Relaxed surfaces of ScPHfAs (P4/nmm)

Miller indices refer to the conventional cell with roughly a = 3.8 Å, c = 10.7 Å. A slab's termination, or an adsorbate's site, needn't be the most stable one. Unless it was free, the lattice is the bulk crystal's, which may come from another functional.

A (001) slab (2 As, 2 Hf, 2 P and 2 Sc atoms), relaxed in RPBE:
8
Lattice="3.8013 0 0 0 3.8013 0 0 0 23.0895" pbc="T T F"
As 0.95 0.95 7.392
Sc 2.851 2.851 7.701
Hf 0.95 0.95 10.232
P 2.851 2.851 10.252
P 0.95 0.95 12.837
Hf 2.851 2.851 12.857
Sc 0.95 0.95 15.389
As 2.851 2.851 15.697

A (001) slab with H added as an adsorbate (8 As, 1 H, 8 Hf, 8 P and 8 Sc atoms), relaxed in RPBE with the first 16 atoms held:
33
Lattice="7.6026 0 0 0 7.6026 0 0 0 23.0895" pbc="T T F"
As 0.95 0.95 6.142
As 4.752 0.95 6.142
As 0.95 4.752 6.142
As 4.752 4.752 6.142
Sc 2.851 2.851 6.451
Sc 6.652 2.851 6.451
Sc 2.851 6.652 6.451
Sc 6.652 6.652 6.451
Hf 0.95 0.95 8.982
Hf 4.752 0.95 8.982
P 2.851 2.851 9.002
P 6.652 2.851 9.002
Hf 0.95 4.752 8.982
Hf 4.752 4.752 8.982
P 2.851 6.652 9.002
P 6.652 6.652 9.002
P 0.946 0.947 11.578
P 4.75 0.955 11.585
Hf 2.843 2.851 11.605
Hf 6.663 2.851 11.582
P 4.75 4.747 11.585
P 0.946 4.755 11.578
Hf 2.851 6.652 11.592
Hf 6.641 6.652 11.6
Sc 0.948 0.941 14.102
Sc 4.7 0.872 14.122
Sc 0.948 4.761 14.102
Sc 4.7 4.83 14.122
As 2.867 2.851 14.454
As 6.507 2.851 14.477
As 2.795 6.652 14.474
As 6.649 6.652 14.469
H 0.362 2.851 15.204

A (001) slab with H added as an adsorbate (8 As, 1 H, 8 Hf, 8 P and 8 Sc atoms), relaxed in RPBE with the first 16 atoms held:
33
Lattice="7.6026 0 0 0 7.6026 0 0 0 23.0895" pbc="T T F"
As 0.95 0.95 6.142
As 4.752 0.95 6.142
As 0.95 4.752 6.142
As 4.752 4.752 6.142
Sc 2.851 2.851 6.451
Sc 6.652 2.851 6.451
Sc 2.851 6.652 6.451
Sc 6.652 6.652 6.451
Hf 0.95 0.95 8.982
Hf 4.752 0.95 8.982
P 2.851 2.851 9.002
P 6.652 2.851 9.002
Hf 0.95 4.752 8.982
Hf 4.752 4.752 8.982
P 2.851 6.652 9.002
P 6.652 6.652 9.002
P 0.95 0.95 11.642
P 4.752 0.95 11.59
Hf 2.834 2.834 11.61
Hf 6.669 2.834 11.61
P 0.95 4.752 11.59
P 4.752 4.752 11.57
Hf 2.834 6.669 11.61
Hf 6.669 6.669 11.61
Sc 4.752 4.752 14.127
Sc 4.752 0.95 14.16
Sc 0.95 4.752 14.16
Sc 0.95 0.95 14.426
As 2.87 2.87 14.415
As 6.633 2.87 14.415
As 2.87 6.633 14.415
As 6.633 6.633 14.415
H 0.95 0.95 16.276

A (001) slab with H added as an adsorbate (8 As, 1 H, 8 Hf, 8 P and 8 Sc atoms), relaxed in RPBE with the first 16 atoms held:
33
Lattice="7.6026 0 0 0 7.6026 0 0 0 23.0895" pbc="T T F"
As 0.95 0.95 6.142
As 4.752 0.95 6.142
As 0.95 4.752 6.142
As 4.752 4.752 6.142
Sc 2.851 2.851 6.451
Sc 6.652 2.851 6.451
Sc 2.851 6.652 6.451
Sc 6.652 6.652 6.451
Hf 0.95 0.95 8.982
Hf 4.752 0.95 8.982
P 2.851 2.851 9.002
P 6.652 2.851 9.002
Hf 0.95 4.752 8.982
Hf 4.752 4.752 8.982
P 2.851 6.652 9.002
P 6.652 6.652 9.002
P 0.949 0.948 11.58
P 4.757 0.959 11.575
Hf 2.834 2.834 11.573
Hf 6.654 2.867 11.603
P 4.745 4.744 11.596
P 0.96 4.756 11.575
Hf 6.645 6.644 11.593
Hf 2.867 6.653 11.603
Sc 0.955 0.953 14.107
Sc 4.831 0.954 14.101
Sc 0.95 4.835 14.101
Sc 4.818 4.816 14.144
As 2.905 2.915 14.504
As 6.695 2.888 14.459
As 2.889 6.694 14.456
As 6.681 6.685 14.476
H 2.138 2.101 15.631

A (001) slab with CO added as an adsorbate (8 As, 1 C, 8 Hf, 1 O, 8 P and 8 Sc atoms), relaxed in RPBE with the first 16 atoms held:
34
Lattice="7.6026 0 0 0 7.6026 0 0 0 23.0895" pbc="T T F"
As 0.95 0.95 6.142
As 4.752 0.95 6.142
As 0.95 4.752 6.142
As 4.752 4.752 6.142
Sc 2.851 2.851 6.451
Sc 6.652 2.851 6.451
Sc 2.851 6.652 6.451
Sc 6.652 6.652 6.451
Hf 0.95 0.95 8.982
Hf 4.752 0.95 8.982
P 2.851 2.851 9.002
P 6.652 2.851 9.002
Hf 0.95 4.752 8.982
Hf 4.752 4.752 8.982
P 2.851 6.652 9.002
P 6.652 6.652 9.002
P 0.95 0.95 11.582
P 4.752 0.95 11.581
Hf 2.833 2.869 11.608
Hf 6.67 2.869 11.608
P 0.95 4.752 11.581
P 4.752 4.752 11.582
Hf 2.833 6.634 11.608
Hf 6.671 6.634 11.608
Sc 0.95 0.95 14.129
Sc 4.751 0.95 14.129
Sc 4.751 4.752 14.129
Sc 0.95 4.752 14.192
As 2.859 2.843 14.445
As 6.644 2.843 14.445
As 2.859 6.661 14.445
As 6.644 6.661 14.445
C 0.95 4.749 16.543
O 0.95 4.748 17.689
